Relaxed structures: Ge2Bi2S5

Sheets with different numbers of (0001) layers were taken from layered Ge2Bi2S5, stacked as in the bulk. Indices refer to the conventional cell of the ordered crystal (P-3m1). Each sheet stands free in vacuum, and its atoms and in-plane lattice relaxed.

Ge2Bi2S5 (P-3m1), relaxed in rVV10 (our DFT code):
{"group": "P-3m1", "cell": {"a": 4.004, "c": 15.727}, "sites": [["Bi", "2c", 0, 0, 0.3206], ["Ge", "2d", "1/3", "2/3", 0.0995], ["S", "1a", 0, 0, 0], ["S", "2d", "1/3", "2/3", 0.4155], ["S", "2d", "1/3", "2/3", 0.8031]]}

Ge2Bi2S5 (P-3m1), relaxed in LDA (CP2K):
{"group": "P-3m1", "cell": {"a": 3.876, "c": 15.124}, "sites": [["Bi", "2c", 0, 0, 0.3209], ["Ge", "2d", "1/3", "2/3", 0.0988], ["S", "1a", 0, 0, 0], ["S", "2d", "1/3", "2/3", 0.4209], ["S", "2d", "1/3", "2/3", 0.8054]]}

A sheet of Ge2Bi2S5 (P-3m1), 1 layer, relaxed in r2SCAN+rVV10 (our DFT code):
9
Lattice="3.9189 0 0 -1.9594 3.3938 0 0 0 26.0721" pbc="T T F"
S 1.959 1.131 6.608
Bi 0 0 8.088
S 0 2.263 10.017
Ge 1.959 1.131 11.513
S 0 0 13.036
Ge 0 2.263 14.559
S 1.959 1.131 16.055
Bi 0 0 17.984
S 0 2.263 19.464

A sheet of Ge2Bi2S5 (P-3m1), 1 layer, relaxed in rVV10 (our DFT code):
9
Lattice="3.9947 0 0 -1.9973 3.4595 0 0 0 26.0721" pbc="T T F"
S 1.997 1.153 6.484
Bi 0 0 7.977
S 0 2.306 9.931
Ge 1.997 1.153 11.467
S 0 0 13.036
Ge 0 2.306 14.605
S 1.997 1.153 16.141
Bi 0 0 18.095
S 0 2.306 19.588

A sheet of Ge2Bi2S5 (P-3m1), 1 layer, relaxed in LDA (CP2K):
9
Lattice="3.8663 0 0 -1.9332 3.3483 0 0 0 26.0721" pbc="T T F"
S 1.933 1.116 6.665
Bi 0 0 8.169
S 0 2.232 10.082
Ge 1.933 1.116 11.536
S 0 0 13.036
Ge 0 2.232 14.536
S 1.933 1.116 15.99
Bi 0 0 17.903
S 0 2.232 19.407

A sheet of Ge2Bi2S5 (P-3m1), 2 layers, relaxed in r2SCAN+rVV10 (our DFT code):
18
Lattice="3.9208 0 0 -1.9604 3.3955 0 0 0 41.8004" pbc="T T F"
S 1.96 1.132 6.616
Bi 0 0 8.095
S 0 2.264 10.024
Ge 1.96 1.132 11.519
S 0 0 13.043
Ge 0 2.264 14.565
S 1.96 1.132 16.06
Bi 0 0 17.987
S 0 2.264 19.469
S 1.96 1.132 22.332
Bi 0 0 23.813
S 0 2.264 25.74
Ge 1.96 1.132 27.236
S 0 0 28.758
Ge 0 2.264 30.282
S 1.96 1.132 31.777
Bi 0 0 33.705
S 0 2.264 35.185

A sheet of Ge2Bi2S5 (P-3m1), 2 layers, relaxed in rVV10 (our DFT code):
18
Lattice="3.9992 0 0 -1.9996 3.4634 0 0 0 41.8004" pbc="T T F"
S 2 1.154 6.483
Bi 0 0 7.973
S 0 2.309 9.926
Ge 2 1.154 11.459
S 0 0 13.028
Ge 0 2.309 14.593
S 2 1.154 16.128
Bi 0 0 18.076
S 0 2.309 19.571
S 2 1.154 22.23
Bi 0 0 23.725
S 0 2.309 25.673
Ge 2 1.154 27.208
S 0 0 28.773
Ge 0 2.309 30.342
S 2 1.154 31.875
Bi 0 0 33.827
S 0 2.309 35.317

A sheet of Ge2Bi2S5 (P-3m1), 2 layers, relaxed in LDA (CP2K):
18
Lattice="3.8712 0 0 -1.9356 3.3525 0 0 0 41.8004" pbc="T T F"
S 1.936 1.118 6.973
Bi 0 0 8.473
S 0 2.235 10.385
Ge 1.936 1.118 11.833
S 0 0 13.335
Ge 0 2.235 14.826
S 1.936 1.118 16.281
Bi 0 0 18.191
S 0 2.235 19.708
S 1.936 1.118 22.092
Bi 0 0 23.609
S 0 2.235 25.519
Ge 1.936 1.118 26.974
S 0 0 28.465
Ge 0 2.235 29.967
S 1.936 1.118 31.415
Bi 0 0 33.327
S 0 2.235 34.827
